Relaxed structures: Pnma LaScO3(100) on R3m BaTiO3(11-20)

1 cell of LaScO3(100) on 2 of BaTiO3(11-20), with [001] along [1-102]; the film is strained by −0.1% and −1.0% in the plane and +0.5% along its normal. The learned potential PET-MAD placed the film on the substrate, for up to three pairs of terminations. DFT then relaxed up to 6 Å on each side of the interface, with the rest of the substrate held and the rest of the film rigid, and the same atoms of each slab alone.

The strained slab of Pnma LaScO3(100) alone (14 La, 42 O and 14 Sc atoms), relaxed in r2SCAN+rVV10:
70
Lattice="0.0153 5.6645 0 -8.0031 0 0 0 0 33.6" pbc="T T F"
O -6.149 1.863 7.209
O -1.911 1.862 7.21
O -0.017 5.071 7.819
La -4.028 2.645 7.926
Sc -6.128 0.08 8.134
Sc -1.938 0.08 8.135
O -4.033 0.275 8.188
La -0.027 2.781 8.267
O -2.399 3.95 9.255
O -5.646 3.951 9.257
O -6.417 1.03 9.861
O -1.643 1.028 9.861
La -4.019 5.476 10.688
O -0.024 3.299 10.796
Sc -6.037 2.765 10.967
Sc -2.015 2.765 10.968
O -4.027 2.201 11.07
La -0.015 5.628 11.282
O -5.605 4.408 12.181
O -2.44 4.408 12.182
O -6.448 1.593 12.699
O -1.608 1.592 12.699
La -4.025 2.804 13.62
O -0.02 5.012 13.694
Sc -6.017 5.577 13.885
Sc -2.017 5.576 13.886
O -4.031 0.472 14.079
La -0.023 2.683 14.149
O -5.6 3.893 15.067
O -2.435 3.893 15.067
O -6.451 1.063 15.609
O -1.611 1.061 15.611
La -4.017 5.512 16.531
O -0.021 3.303 16.599
Sc -6.024 2.743 16.791
Sc -2.023 2.743 16.792
O -4.029 2.179 16.984
La -0.016 5.638 17.056
O -5.603 4.426 17.979
O -2.443 4.425 17.98
O -6.448 1.593 18.514
O -1.608 1.592 18.514
La -4.025 2.804 19.436
O -0.02 5.012 19.509
Sc -6.017 5.577 19.7
Sc -2.017 5.576 19.701
O -4.031 0.472 19.894
La -0.023 2.683 19.964
O -5.6 3.893 20.882
O -2.435 3.893 20.883
O -6.451 1.063 21.424
O -1.611 1.061 21.426
La -4.018 5.523 22.305
O -0.023 3.286 22.479
Sc -6.017 2.716 22.621
Sc -2.034 2.716 22.621
O -4.027 2.177 22.814
La -0.03 0.01 22.895
O -5.623 4.461 23.723
O -2.42 4.458 23.728
O -6.423 1.543 24.329
O -1.632 1.544 24.333
La -4.021 2.708 25.336
O -0.016 5.179 25.373
Sc -5.923 5.407 25.442
Sc -2.112 5.407 25.443
La -0.02 2.848 25.676
O -4.031 0.422 25.772
O -5.906 3.621 26.38
O -2.136 3.622 26.385
